Relaxed point defects in Si2Al35P35 (P3m1)

Each is one defect in a periodic cell, named by the atoms that it adds and removes. Nearby atoms may have rearranged, and its site needn't be the most stable one. Unless it was free, the lattice is the bulk crystal's, which may come from another functional.

One P vacancy (Al35P34Si2, charge -1), loosely relaxed in r2SCAN:
71
Lattice="-5.8004 -10.0466 0 -11.6008 0 0 0 0 -12.7101" pbc="T T T"
Al -15.447 -6.729 -12.693
Al -7.745 -6.713 -12.687
Al -13.417 -3.418 -12.699
Al -5.452 -3.008 -12.658
Si -11.575 -0.002 -12.707
Al -3.94 -0.436 -12.642
P -7.618 -0.062 -10.574
Si -11.578 -0.016 -10.385
P -15.448 -6.698 -10.325
P -11.573 -6.718 -10.327
P -7.738 -6.688 -10.311
P -13.522 -3.388 -10.317
P -9.635 -3.384 -10.332
P -5.762 -3.35 -10.299
P -3.861 -0.043 -10.286
Al -9.571 -1.118 -9.656
Al -13.509 -7.888 -9.635
Al -5.792 -7.805 -9.553
Al -9.646 -7.851 -9.523
Al -11.581 -4.478 -9.533
Al -7.702 -4.466 -9.529
Al -3.847 -4.477 -9.512
Al -1.927 -1.15 -9.522
Al -5.789 -1.124 -9.513
P -13.548 -7.808 -7.221
P -5.819 -7.794 -7.154
P -9.675 -1.114 -7.23
P -9.664 -7.836 -7.12
P -11.599 -4.465 -7.147
P -7.714 -4.454 -7.123
P -3.89 -4.434 -7.116
P -5.843 -1.088 -7.13
P -1.978 -1.115 -7.118
Al -13.592 -10.021 -6.389
Al -5.819 -10.045 -6.414
Al -11.61 -6.71 -6.377
Al -3.882 -6.686 -6.38
Al -9.663 -3.333 -6.375
Al -7.748 -6.688 -6.32
Al -5.819 -3.289 -6.265
Al -1.936 -3.347 -6.339
Al -3.926 -0.017 -6.26
P -13.689 -9.967 -4.037
P -5.902 -10.029 -4.024
P -11.626 -6.702 -3.989
P -3.939 -6.637 -3.991
P -9.687 -3.342 -3.986
P -1.956 -3.35 -3.956
P -7.792 -6.672 -3.924
P -5.854 -3.2 -3.844
P -4.031 -0.043 -3.836
Al -5.84 -7.81 -3.206
Al -13.603 -7.75 -3.209
Al -11.608 -4.472 -3.184
Al -9.776 -1.094 -3.238
Al -2.005 -1.111 -3.175
Al -9.712 -7.841 -3.117
Al -7.738 -4.42 -3.119
Al -3.917 -4.409 -3.15
Al -6.115 -0.945 -2.819
P -9.735 -1.099 -0.851
P -5.793 -7.888 -0.806
P -13.525 -7.8 -0.842
P -11.488 -4.534 -0.804
P -3.778 -4.493 -0.783
P -1.801 -1.151 -0.79
P -9.678 -8.026 -0.741
P -7.554 -4.344 -0.746
Al -7.568 -0.096 -0.418
Al -11.553 -6.774 -0.004
Al -9.591 -3.361 0.001

One P vacancy (Al35P34Si2, charge -3), loosely relaxed in r2SCAN:
71
Lattice="-5.8004 -10.0466 0 -11.6008 0 0 0 0 -12.7101" pbc="T T T"
Al -15.455 -6.713 -12.671
Al -11.653 -6.733 -12.662
Al -7.762 -6.722 -12.682
Al -13.526 -3.349 -12.676
Al -5.811 -3.327 -12.668
Si -11.583 -0.013 -12.68
Al -9.695 -3.35 -12.649
Al -3.925 -0.011 -12.645
Al -7.9 -0.023 -12.385
Si -11.33 -0.093 -10.367
P -11.707 -6.789 -10.29
P -7.791 -6.749 -10.321
P -3.888 -6.653 -10.318
P -13.542 -3.371 -10.311
P -5.812 -3.394 -10.307
P -9.639 -3.264 -10.315
P -4.016 -0.092 -10.278
Al -8.755 -0.553 -9.877
Al -13.717 -8.108 -9.558
Al -9.736 -7.881 -9.555
Al -5.793 -7.844 -9.602
Al -11.555 -4.477 -9.574
Al -7.78 -4.49 -9.588
Al -1.875 -1.103 -9.584
Al -3.88 -4.467 -9.538
Al -6.2 -1.149 -9.518
P -9.58 -1.061 -7.281
P -5.785 -7.793 -7.176
P -7.723 -4.46 -7.169
P -11.568 -4.44 -7.162
P -1.902 -1.1 -7.166
P -13.515 -7.777 -7.123
P -9.665 -7.816 -7.145
P -3.853 -4.448 -7.138
P -5.776 -1.11 -7.112
Al -15.449 -6.692 -6.362
Al -11.6 -6.671 -6.352
Al -7.724 -6.693 -6.38
Al -13.512 -3.33 -6.375
Al -9.639 -3.255 -6.424
Al -5.798 -3.329 -6.358
Al -11.515 -0.009 -6.445
Al -3.848 -0.013 -6.35
Al -13.524 -10.023 -6.343
P -13.548 -10.044 -3.952
P -5.82 -10.038 -4.038
P -11.61 -6.696 -3.959
P -7.75 -6.698 -3.976
P -3.879 -6.692 -3.964
P -9.673 -3.352 -4.011
P -5.817 -3.344 -3.961
P -1.94 -3.343 -3.966
P -3.882 -0.004 -3.95
Al -9.68 -7.816 -3.16
Al -5.809 -7.825 -3.2
Al -11.595 -4.462 -3.168
Al -7.748 -4.461 -3.171
Al -3.882 -4.458 -3.166
Al -9.706 -1.114 -3.221
Al -1.926 -1.097 -3.178
Al -13.548 -7.82 -3.14
Al -5.827 -1.112 -3.118
P -9.779 -1.11 -0.87
P -13.558 -7.866 -0.776
P -5.81 -7.888 -0.807
P -9.693 -7.827 -0.78
P -11.612 -4.49 -0.785
P -7.738 -4.47 -0.792
P -3.875 -4.455 -0.792
P -1.893 -1.066 -0.77
P -5.88 -1.089 -0.745

One P vacancy (Al35P34Si2, charge -2, atomic moments summing to 0.3 μB), loosely relaxed in r2SCAN:
71
Lattice="-5.8004 -10.0466 0 -11.6008 0 0 0 0 -12.7101" pbc="T T T"
Al -15.447 -6.742 -12.657
Al -7.761 -6.723 -12.689
Al -13.523 -3.36 -12.682
Al -9.699 -3.375 -12.657
Al -5.801 -3.358 -12.682
Al -3.904 -0.01 -12.671
Al -11.653 -6.757 -12.641
Al -7.861 -0.16 -12.443
Si -11.376 -0.043 -10.39
P -11.705 -6.771 -10.265
P -7.786 -6.709 -10.326
P -3.873 -6.659 -10.297
P -5.818 -3.356 -10.317
P -1.942 -3.362 -10.316
P -9.631 -3.218 -10.318
P -3.982 -0.048 -10.301
Al -8.879 -0.564 -9.869
Al -5.804 -7.805 -9.589
Al -7.781 -4.458 -9.584
Al -11.558 -4.445 -9.557
Al -6.108 -1.087 -9.57
Al -1.876 -1.112 -9.574
Al -9.722 -7.842 -9.547
Al -3.879 -4.454 -9.53
Al -13.692 -8.066 -9.444
P -9.577 -1.054 -7.295
P -5.788 -7.782 -7.172
P -7.727 -4.457 -7.176
P -11.573 -4.433 -7.155
P -5.804 -1.089 -7.156
P -1.912 -1.097 -7.17
P -13.522 -7.758 -7.067
P -9.667 -7.804 -7.145
P -3.858 -4.44 -7.136
Al -11.525 0.001 -6.458
Al -7.727 -6.688 -6.374
Al -13.517 -3.325 -6.367
Al -9.64 -3.258 -6.426
Al -5.808 -3.319 -6.378
Al -3.861 -0.001 -6.368
Al -13.536 -10.013 -6.327
Al -11.591 -6.66 -6.33
Al -3.867 -6.675 -6.334
P -5.813 -10.044 -4.05
P -7.751 -6.701 -3.976
P -9.68 -3.36 -4.017
P -5.812 -3.351 -3.981
P -1.94 -3.35 -3.964
P -3.885 -0.007 -3.967
P -11.621 -6.707 -3.939
P -3.874 -6.702 -3.939
P -7.75 -0.013 -3.945
Al -9.681 -7.82 -3.163
Al -5.812 -7.833 -3.204
Al -11.599 -4.47 -3.162
Al -7.746 -4.461 -3.185
Al -3.881 -4.464 -3.163
Al -9.708 -1.129 -3.23
Al -1.926 -1.102 -3.199
Al -13.549 -7.846 -3.106
Al -5.82 -1.126 -3.144
P -9.792 -1.143 -0.876
P -5.807 -7.893 -0.808
P -9.692 -7.829 -0.782
P -11.617 -4.519 -0.775
P -7.737 -4.477 -0.804
P -3.865 -4.487 -0.785
P -5.839 -1.13 -0.772
P -1.887 -1.08 -0.788
P -13.553 -7.934 -0.718
Si -11.588 -0.015 0.001

One interstitial Al atom (Al36P35Si2, charge +1), loosely relaxed in r2SCAN:
73
Lattice="-5.8004 -10.0466 0 -11.6008 0 0 0 0 -12.7101" pbc="T T T"
Al -3.861 0 -12.707
Al -15.505 -8.949 -11.266
Si -0.062 -0.033 -10.388
P -15.45 -6.673 -10.336
P -11.572 -6.68 -10.33
P -7.763 -6.672 -10.339
P -9.662 -3.384 -10.337
P -5.811 -3.355 -10.331
P -1.951 -3.372 -10.332
P -7.707 0 -10.332
P -3.898 0.001 -10.331
Al -13.456 -7.769 -9.477
Al -9.66 -7.819 -9.517
Al -5.865 -7.76 -9.501
Al -11.604 -4.455 -9.519
Al -7.738 -4.466 -9.518
Al -3.869 -4.416 -9.491
Al -9.657 -1.196 -9.503
Al -2.03 -1.17 -9.498
Al -5.761 -1.143 -9.491
P -13.523 -7.807 -7.124
P -9.658 -7.818 -7.146
P -5.797 -7.804 -7.137
P -11.597 -4.459 -7.147
P -7.725 -4.461 -7.145
P -3.861 -4.459 -7.133
P -9.655 -1.12 -7.139
P -5.794 -1.115 -7.131
P -1.94 -1.121 -7.137
Al -0.001 -0.001 -6.379
Al -9.664 -10.044 -6.34
Al -11.581 -6.688 -6.348
Al -7.737 -6.691 -6.347
Al -3.867 -6.692 -6.343
Al -9.663 -3.356 -6.348
Al -13.528 -3.348 -6.342
Al -5.799 -3.348 -6.343
Al -7.731 -0.002 -6.344
P -9.678 -10.045 -3.969
P -11.592 -6.691 -3.975
P -7.748 -6.692 -3.969
P -3.872 -6.702 -3.963
P -13.536 -3.357 -3.97
P -9.668 -3.361 -3.972
P -5.804 -3.349 -3.974
P -7.743 0 -3.964
P -0.013 -0.004 -3.997
Al -13.521 -7.805 -3.194
Al -9.671 -7.816 -3.174
Al -5.815 -7.824 -3.214
Al -11.602 -4.465 -3.175
Al -7.729 -4.462 -3.177
Al -3.87 -4.46 -3.19
Al -9.687 -1.123 -3.217
Al -5.801 -1.12 -3.187
Al -1.942 -1.121 -3.212
P -5.81 -7.872 -0.808
P -13.502 -7.794 -0.812
P -9.669 -7.822 -0.795
P -11.603 -4.463 -0.796
P -7.718 -4.457 -0.796
P -3.861 -4.442 -0.814
P -9.734 -1.098 -0.812
P -5.784 -1.117 -0.809
P -1.905 -1.102 -0.821
Al -13.525 -10.041 -0.058
Al -15.454 -6.681 -0.061
Al -11.585 -6.687 0
Al -7.754 -6.704 0
Al -9.681 -3.362 0.001
Al -13.53 -3.345 0
Al -5.792 -3.341 0
Si -0.016 -0.005 -0.044

One interstitial Al atom (Al36P35Si2, charge +3), relaxed in r2SCAN:
73
Lattice="-5.8004 -10.0466 0 -11.6008 0 0 0 0 -12.7101" pbc="T T T"
Si -17.342 -10.015 -12.697
Al -13.536 -10.033 -12.708
Al -9.647 -10.027 -12.69
Al -13.505 -3.343 -12.69
Al -5.797 -3.349 -12.699
P -11.575 -6.685 -10.361
P -7.855 -6.637 -10.376
P -9.674 -3.487 -10.378
Si -17.356 -10.02 -10.315
P -3.893 -6.686 -10.301
P -5.807 -3.352 -10.32
P -1.948 -3.348 -10.32
P -7.74 -0.022 -10.294
P -3.875 -0.013 -10.32
Al -13.462 -7.767 -9.652
Al -5.959 -7.671 -9.639
Al -9.625 -1.328 -9.645
Al -9.695 -7.852 -9.525
Al -11.647 -4.474 -9.526
Al -7.715 -4.456 -9.524
Al -3.865 -4.436 -9.505
Al -5.776 -1.13 -9.503
Al -1.955 -1.128 -9.497
Al -15.592 -9.011 -8.451
P -13.664 -7.892 -7.212
P -9.696 -7.846 -7.154
P -5.771 -7.844 -7.177
P -11.641 -4.481 -7.154
P -7.731 -4.467 -7.157
P -9.672 -1.084 -7.176
P -3.875 -4.457 -7.133
P -5.793 -1.134 -7.132
P -1.967 -1.138 -7.128
Al -11.605 -6.704 -6.365
Al -7.812 -6.683 -6.345
Al -3.896 -6.634 -6.277
Al -9.692 -3.428 -6.346
Al -5.802 -3.354 -6.319
Al -1.957 -3.351 -6.306
Al -7.689 -0.062 -6.276
Al -0.083 -0.054 -6.296
Al -3.879 -0.023 -6.304
P -11.641 -6.72 -4.003
P -7.749 -6.713 -3.986
P -9.688 -3.354 -3.987
P -5.807 -3.353 -3.958
P -0.003 -0.002 -3.955
P -3.885 -6.699 -3.93
P -1.957 -3.343 -3.939
P -7.743 -0.013 -3.929
P -3.875 -0.021 -3.937
Al -13.553 -7.824 -3.162
Al -9.693 -7.831 -3.203
Al -5.817 -7.823 -3.187
Al -11.629 -4.478 -3.205
Al -7.736 -4.466 -3.205
Al -9.682 -1.126 -3.189
Al -1.925 -1.111 -3.154
Al -3.882 -4.459 -3.144
Al -5.802 -1.133 -3.143
P -5.801 -7.869 -0.786
P -13.529 -7.812 -0.783
P -9.675 -7.82 -0.826
P -11.608 -4.472 -0.828
P -7.717 -4.457 -0.828
P -3.857 -4.457 -0.764
P -9.712 -1.092 -0.786
P -5.787 -1.115 -0.763
P -1.826 -1.057 -0.741
Al -15.457 -6.707 -0.001
Al -11.591 -6.693 -0.036
Al -7.771 -6.693 -0.043
Al -9.682 -3.385 -0.044

One interstitial Al atom (Al36P35Si2, charge -1), loosely relaxed in r2SCAN:
73
Lattice="-5.8004 -10.0466 0 -11.6008 0 0 0 0 -12.7101" pbc="T T T"
Al -13.642 -9.99 -12.7
Al -7.728 -6.771 -12.659
Al -11.6 -6.725 -12.707
Al -3.936 -6.65 -12.691
Al -5.806 -3.254 -12.669
Al -13.462 -3.359 -12.649
Al -9.718 -3.337 -12.646
Si -0.029 -0.047 -10.431
P -13.568 -10.043 -10.33
P -11.61 -6.713 -10.329
P -7.759 -6.693 -10.308
P -3.89 -6.667 -10.334
P -13.548 -3.382 -10.299
P -9.677 -3.368 -10.294
P -5.82 -3.34 -10.309
P -3.904 -0.03 -10.347
Al -5.808 -7.841 -9.591
Al -5.836 -1.09 -9.552
Al -13.563 -7.808 -9.546
Al -9.681 -7.848 -9.55
Al -11.606 -4.484 -9.521
Al -7.752 -4.476 -9.53
Al -3.879 -4.47 -9.531
Al -9.694 -1.124 -9.529
Al -1.955 -1.133 -9.55
P -13.544 -7.81 -7.16
P -9.676 -7.837 -7.169
P -5.795 -7.825 -7.176
P -3.874 -4.459 -7.152
P -5.82 -1.086 -7.177
P -1.949 -1.124 -7.16
P -11.592 -4.489 -7.15
P -7.73 -4.476 -7.149
P -9.667 -1.134 -7.138
Al -11.603 -6.719 -6.356
Al -7.736 -6.726 -6.376
Al -3.88 -6.698 -6.352
Al -13.524 -3.355 -6.383
Al -5.809 -3.314 -6.392
Al -3.877 -0.016 -6.358
Al -0.011 -0.011 -6.374
Al -13.558 -10.041 -6.349
Al -9.667 -3.363 -6.342
P -13.584 -10.028 -3.966
P -11.604 -6.722 -3.972
P -7.751 -6.74 -4
P -3.878 -6.671 -3.964
P -13.491 -3.373 -4.017
P -9.636 -3.395 -3.967
P -5.81 -3.28 -4.031
P -3.882 -0.026 -3.975
P -0.024 -0.023 -3.985
Al -13.56 -7.793 -3.167
Al -9.668 -7.841 -3.187
Al -5.805 -7.846 -3.172
Al -11.577 -4.482 -3.19
Al -7.647 -4.505 -3.189
Al -3.871 -4.374 -3.233
Al -9.699 -1.151 -3.199
Al -1.946 -1.165 -3.204
Al -5.839 -1.088 -3.189
Al -5.676 -5.608 -1.647
P -9.661 -7.853 -0.801
P -13.577 -7.755 -0.787
P -11.583 -4.496 -0.801
P -7.752 -4.472 -0.784
P -3.808 -4.294 -0.825
P -1.974 -1.228 -0.829
P -9.752 -1.125 -0.807
P -5.883 -1.058 -0.806
P -5.775 -7.98 -0.741
Si -0.117 -0.147 -0.049
Al -3.888 -0.044 -0.009

One interstitial Al atom (Al36P35Si2, charge +2, atomic moments summing to 0.4 μB), loosely relaxed in r2SCAN:
73
Lattice="-5.8004 -10.0466 0 -11.6008 0 0 0 0 -12.7101" pbc="T T T"
Al -9.658 -10.031 -12.708
Al -11.583 -6.689 -12.702
Al -7.763 -6.694 -12.707
Al -9.682 -3.374 -12.706
Al -13.514 -3.345 -12.708
Al -15.494 -8.943 -11.182
Si -0.052 -0.027 -10.4
P -13.522 -10.037 -10.333
P -9.69 -10.04 -10.335
P -15.452 -6.69 -10.337
P -11.575 -6.683 -10.326
P -7.77 -6.666 -10.339
P -13.542 -3.365 -10.334
P -9.663 -3.393 -10.339
P -5.817 -3.358 -10.337
Al -9.662 -7.814 -9.507
Al -5.888 -7.749 -9.489
Al -11.601 -4.461 -9.507
Al -7.741 -4.466 -9.506
Al -3.869 -4.398 -9.498
Al -9.658 -1.221 -9.492
Al -5.744 -1.151 -9.497
Al -2.034 -1.17 -9.483
Al -13.442 -7.76 -9.447
P -13.529 -7.811 -7.109
P -9.661 -7.813 -7.142
P -5.798 -7.806 -7.137
P -11.596 -4.463 -7.142
P -7.731 -4.464 -7.141
P -3.861 -4.464 -7.144
P -9.658 -1.12 -7.139
P -5.797 -1.113 -7.143
P -1.939 -1.12 -7.134
Al -5.804 -3.351 -6.355
Al 0 -0.001 -6.379
Al -9.668 -10.038 -6.345
Al -11.584 -6.689 -6.339
Al -7.739 -6.692 -6.342
Al -3.872 -6.692 -6.342
Al -13.525 -3.353 -6.345
Al -9.666 -3.356 -6.344
Al -7.732 -0.006 -6.344
P -11.602 -6.698 -3.966
P -7.745 -6.695 -3.964
P -3.875 -6.698 -3.964
P -9.674 -3.357 -3.967
P -5.806 -3.352 -3.984
P -1.936 -3.352 -3.972
P -7.738 -0.003 -3.965
P -3.875 0.001 -3.972
P -0.007 -0.002 -4.001
Al -13.534 -7.812 -3.198
Al -9.672 -7.816 -3.181
Al -5.811 -7.825 -3.224
Al -11.606 -4.468 -3.181
Al -7.732 -4.462 -3.188
Al -3.872 -4.457 -3.206
Al -9.682 -1.118 -3.227
Al -5.798 -1.125 -3.206
Al -1.934 -1.114 -3.226
P -5.813 -7.879 -0.806
P -13.516 -7.802 -0.799
P -9.669 -7.816 -0.801
P -11.604 -4.468 -0.801
P -7.721 -4.456 -0.805
P -3.86 -4.428 -0.82
P -9.729 -1.095 -0.808
P -5.768 -1.131 -0.819
P -1.892 -1.091 -0.822
Al -3.855 -6.652 -0.081
Al -7.69 -0.009 -0.079
Si -0.024 -0.015 -0.062
Al -5.801 -3.35 -0.003

One interstitial Si atom (Al35P35Si3, charge +2), loosely relaxed in r2SCAN:
73
Lattice="-5.8004 -10.0466 0 -11.6008 0 0 0 0 -12.7101" pbc="T T T"
Si -15.537 -8.965 -11.135
Si -0.053 -0.031 -10.414
P -13.526 -10.021 -10.34
P -9.693 -10.041 -10.333
P -15.438 -6.699 -10.347
P -11.566 -6.677 -10.336
P -7.768 -6.668 -10.349
P -9.663 -3.39 -10.347
P -5.817 -3.358 -10.339
P -1.944 -3.368 -10.333
Al -13.433 -7.755 -9.46
Al -9.66 -7.814 -9.509
Al -5.884 -7.736 -9.491
Al -11.601 -4.458 -9.51
Al -7.74 -4.466 -9.51
Al -3.873 -4.393 -9.479
Al -9.644 -1.225 -9.493
Al -5.743 -1.158 -9.479
Al -2.049 -1.18 -9.462
P -13.524 -7.808 -7.12
P -9.658 -7.815 -7.145
P -5.797 -7.808 -7.141
P -11.597 -4.46 -7.145
P -7.729 -4.462 -7.145
P -3.863 -4.46 -7.132
P -9.658 -1.118 -7.145
P -5.796 -1.115 -7.13
P -1.944 -1.124 -7.12
Al -0.002 -0.003 -6.381
Al -9.67 -10.036 -6.333
Al -11.58 -6.687 -6.345
Al -7.74 -6.69 -6.346
Al -3.867 -6.692 -6.345
Al -13.525 -3.356 -6.334
Al -9.665 -3.358 -6.346
Al -5.805 -3.352 -6.341
Al -7.731 -0.002 -6.346
P -9.678 -10.044 -3.964
P -11.595 -6.694 -3.975
P -7.742 -6.694 -3.969
P -3.874 -6.698 -3.969
P -13.536 -3.355 -3.963
P -9.671 -3.355 -3.972
P -5.804 -3.351 -3.973
P -7.737 -0.001 -3.969
P -0.008 -0.002 -4.005
Al -13.526 -7.807 -3.21
Al -9.669 -7.813 -3.182
Al -5.809 -7.824 -3.228
Al -11.602 -4.467 -3.182
Al -7.731 -4.461 -3.187
Al -3.871 -4.46 -3.19
Al -9.68 -1.116 -3.232
Al -5.801 -1.123 -3.188
Al -1.935 -1.114 -3.223
P -5.816 -7.878 -0.815
P -13.496 -7.792 -0.823
P -9.665 -7.816 -0.802
P -11.602 -4.463 -0.802
P -7.721 -4.456 -0.805
P -3.861 -4.454 -0.808
P -9.73 -1.098 -0.819
P -5.79 -1.12 -0.804
P -1.895 -1.091 -0.817
Al -13.526 -10.023 -0.065
Al -15.444 -6.701 -0.07
Si -0.019 -0.012 -0.077
Al -9.667 -10.033 -0.001
Al -11.578 -6.684 -0.004
Al -7.758 -6.696 -0.009
Al -13.522 -3.351 -0.002
Al -9.681 -3.369 -0.007
Al -5.795 -3.348 -0.01

One interstitial Si atom (Al35P35Si3, charge +4), loosely relaxed in r2SCAN:
73
Lattice="-5.8004 -10.0466 0 -11.6008 0 0 0 0 -12.7101" pbc="T T T"
Si -5.8 -10.034 -12.65
Al -13.649 -9.969 -12.589
Al -9.551 -9.98 -12.593
Al -15.47 -6.713 -12.633
Al -11.594 -6.686 -12.622
Al -7.741 -6.705 -12.632
Al -5.787 -3.465 -12.597
Al -13.504 -3.354 -12.624
Al -9.682 -3.355 -12.622
Si -5.814 -10.037 -10.338
P -11.6 -6.695 -10.26
P -7.75 -6.685 -10.27
P -3.876 -6.685 -10.273
P -13.544 -3.373 -10.267
P -9.659 -3.367 -10.267
P -13.569 -10.02 -10.236
P -9.654 -10.036 -10.244
P -5.798 -3.399 -10.238
Al -5.811 -1.118 -9.783
Al -13.541 -7.768 -9.496
Al -9.668 -7.789 -9.487
Al -5.811 -7.791 -9.508
Al -11.597 -4.461 -9.492
Al -7.765 -4.485 -9.492
Al -3.831 -4.489 -9.493
Al -1.924 -1.154 -9.509
Al -9.694 -1.147 -9.513
P -5.784 -1.117 -7.27
P -9.667 -7.768 -7.086
P -5.803 -7.807 -7.117
P -13.533 -7.745 -7.094
P -11.582 -4.463 -7.109
P -7.764 -4.488 -7.09
P -3.806 -4.497 -7.092
P -1.89 -1.158 -7.098
P -9.705 -1.148 -7.103
Al -13.637 -9.981 -6.611
Al -9.557 -9.997 -6.528
Al -5.785 -3.468 -6.545
Al -5.802 -10.014 -6.322
Al -11.595 -6.663 -6.285
Al -7.704 -6.717 -6.283
Al -3.909 -6.72 -6.281
Al -13.494 -3.37 -6.284
Al -9.679 -3.36 -6.285
Al -5.839 -1.105 -5.039
P -5.811 -10.039 -3.948
P -11.61 -6.682 -3.923
P -7.741 -6.712 -3.912
P -3.891 -6.715 -3.91
P -13.519 -3.374 -3.921
P -9.686 -3.366 -3.922
P -5.806 -3.191 -3.792
P -7.61 -0.083 -3.78
P -4.007 -0.088 -3.799
Al -9.708 -7.762 -3.095
Al -5.818 -7.832 -3.106
Al -13.51 -7.749 -3.089
Al -11.599 -4.471 -3.086
Al -7.803 -4.476 -3.097
Al -3.8 -4.482 -3.097
Al -9.726 -1.173 -3.119
Al -1.887 -1.177 -3.126
Si -5.809 -1.123 -2.639
P -5.805 -7.882 -0.733
P -13.524 -7.796 -0.733
P -9.67 -7.805 -0.739
P -11.59 -4.467 -0.73
P -7.728 -4.457 -0.742
P -3.846 -4.466 -0.742
P -9.74 -1.083 -0.741
P -1.854 -1.088 -0.748
P -5.799 -1.117 -0.467

One interstitial Si atom (Al35P35Si3, charge -2), loosely relaxed in r2SCAN:
73
Lattice="-5.8004 -10.0466 0 -11.6008 0 0 0 0 -12.7101" pbc="T T T"
Al -13.586 -9.995 -12.683
Al -9.794 -9.974 -12.696
Si -17.169 -9.868 -12.687
Al -11.695 -6.579 -12.697
Al -9.628 -3.358 -12.704
Al -15.344 -6.592 -12.622
Al -1.969 -3.372 -12.644
P -7.716 -6.736 -10.36
Si -11.524 0 -10.387
P -13.497 -10.011 -10.312
P -15.424 -6.657 -10.264
P -11.595 -6.665 -10.312
P -13.534 -3.356 -10.289
P -9.621 -3.366 -10.326
P -5.793 -3.354 -10.326
P -3.883 -0.003 -10.337
Al -9.647 -7.813 -9.555
Al -7.711 -4.512 -9.56
Al -1.911 -1.09 -9.604
Al -13.508 -7.789 -9.493
Al -5.77 -7.806 -9.536
Al -11.569 -4.44 -9.524
Al -3.858 -4.446 -9.5
Al -9.598 -1.125 -9.534
Al -5.795 -1.115 -9.547
P -9.649 -7.791 -7.167
P -7.694 -4.485 -7.154
P -9.597 -1.136 -7.153
P -5.781 -1.119 -7.163
P -1.904 -1.093 -7.195
P -13.509 -7.8 -7.118
P -5.763 -7.798 -7.145
P -11.558 -4.447 -7.149
P -3.844 -4.446 -7.127
Al -9.653 -10.031 -6.395
Al -13.501 -3.325 -6.376
Al -11.54 -0.005 -6.41
Al -13.499 -10.041 -6.335
Al -15.45 -6.681 -6.314
Al -11.578 -6.677 -6.336
Al -7.702 -6.714 -6.33
Al -9.616 -3.354 -6.338
Al -5.782 -3.341 -6.327
P -13.512 -10.023 -3.961
P -9.705 -10.019 -4.041
P -11.593 -6.675 -3.964
P -3.907 -6.702 -3.95
P -9.63 -3.362 -3.953
P -1.921 -3.323 -4.021
P -11.553 -0.045 -4.047
P -7.722 -6.718 -3.95
P -5.791 -3.343 -3.942
Al -13.548 -7.772 -3.175
Al -3.828 -4.455 -3.168
Al -11.609 -4.431 -3.188
Al -9.637 -1.108 -3.198
Al -1.954 -1.039 -3.22
Al -5.853 -7.927 -3.098
Al -9.652 -7.831 -3.143
Al -7.705 -4.492 -3.121
Al -5.781 -1.105 -3.13
Si -7.469 -9.568 -1.1
P -2.757 -1.585 -1.098
P -13.532 -7.774 -0.789
P -9.874 -7.733 -0.795
P -5.552 -7.695 -0.761
P -7.733 -4.599 -0.756
P -3.882 -4.459 -0.788
P -11.62 -4.359 -0.796
P -9.654 -1.079 -0.806
P -5.944 -1.104 -0.759
Al -7.741 -7.051 -0.03
Al -5.844 -3.366 -0.01

One interstitial Si atom (Al35P35Si3, charge -4), loosely relaxed in r2SCAN:
73
Lattice="-5.8004 -10.0466 0 -11.6008 0 0 0 0 -12.7101" pbc="T T T"
Si -11.623 -0.156 -12.662
Al -13.331 -3.235 -12.599
Al -9.876 -3.248 -12.627
P -11.595 -6.693 -10.357
P -7.729 -6.674 -10.411
P -3.869 -6.675 -10.418
P -5.797 -3.376 -10.401
Si -11.608 -0.05 -10.351
P -7.735 -0.011 -10.364
P -3.879 -0.024 -10.367
P -9.689 -3.353 -10.272
P -13.509 -3.357 -10.243
Al -13.551 -7.807 -9.603
Al -9.64 -7.821 -9.611
Al -5.798 -7.799 -9.63
Al -7.727 -4.475 -9.593
Al -3.866 -4.48 -9.591
Al -5.808 -1.136 -9.607
Al -11.59 -4.472 -9.484
Al -9.657 -1.127 -9.508
Al -1.95 -1.128 -9.5
P -13.525 -7.817 -7.206
P -9.665 -7.827 -7.215
P -5.795 -7.803 -7.205
P -7.724 -4.462 -7.191
P -3.855 -4.463 -7.191
P -5.797 -1.104 -7.211
P -11.582 -4.472 -7.113
P -9.655 -1.12 -7.12
P -1.938 -1.119 -7.119
Al -13.526 -10.04 -6.353
Al -15.46 -6.703 -6.368
Al -11.593 -6.717 -6.359
Al -7.742 -6.703 -6.384
Al -5.792 -3.332 -6.38
Al -3.875 0 -6.358
Al -5.8 -10.023 -6.348
Al -9.639 -3.356 -6.307
Al -1.937 -3.356 -6.323
P -13.547 -10.045 -3.969
P -5.816 -9.983 -3.974
P -11.619 -6.705 -3.98
P -7.774 -6.71 -4.024
P -3.876 -6.697 -4.012
P -1.967 -3.376 -3.96
P -5.794 -3.332 -4.029
P -3.879 -0.008 -3.975
P -9.602 -3.392 -3.945
Al -13.573 -7.795 -3.183
Al -9.668 -7.812 -3.184
Al -11.591 -4.437 -3.2
Al -9.715 -1.135 -3.216
Al -5.809 -1.143 -3.183
Al -1.902 -1.131 -3.21
Al -5.829 -7.711 -3.016
Al -7.597 -4.545 -2.996
Al -3.952 -4.509 -3.008
Si -5.72 -5.617 -1.501
P -13.57 -7.783 -0.802
P -9.616 -7.8 -0.806
P -11.61 -4.484 -0.821
P -5.813 -1.173 -0.805
P -9.76 -1.096 -0.811
P -1.875 -1.102 -0.813
P -5.793 -8.156 -0.669
P -8.034 -4.271 -0.676
P -3.559 -4.227 -0.688
Al -7.571 -6.593 -0.132
Al -3.979 -6.586 -0.129
Al -5.807 -3.533 -0.116
Al -13.571 -10.045 -0.044
Al -11.593 -6.706 -0.044
Al -3.86 -0.011 -0.049
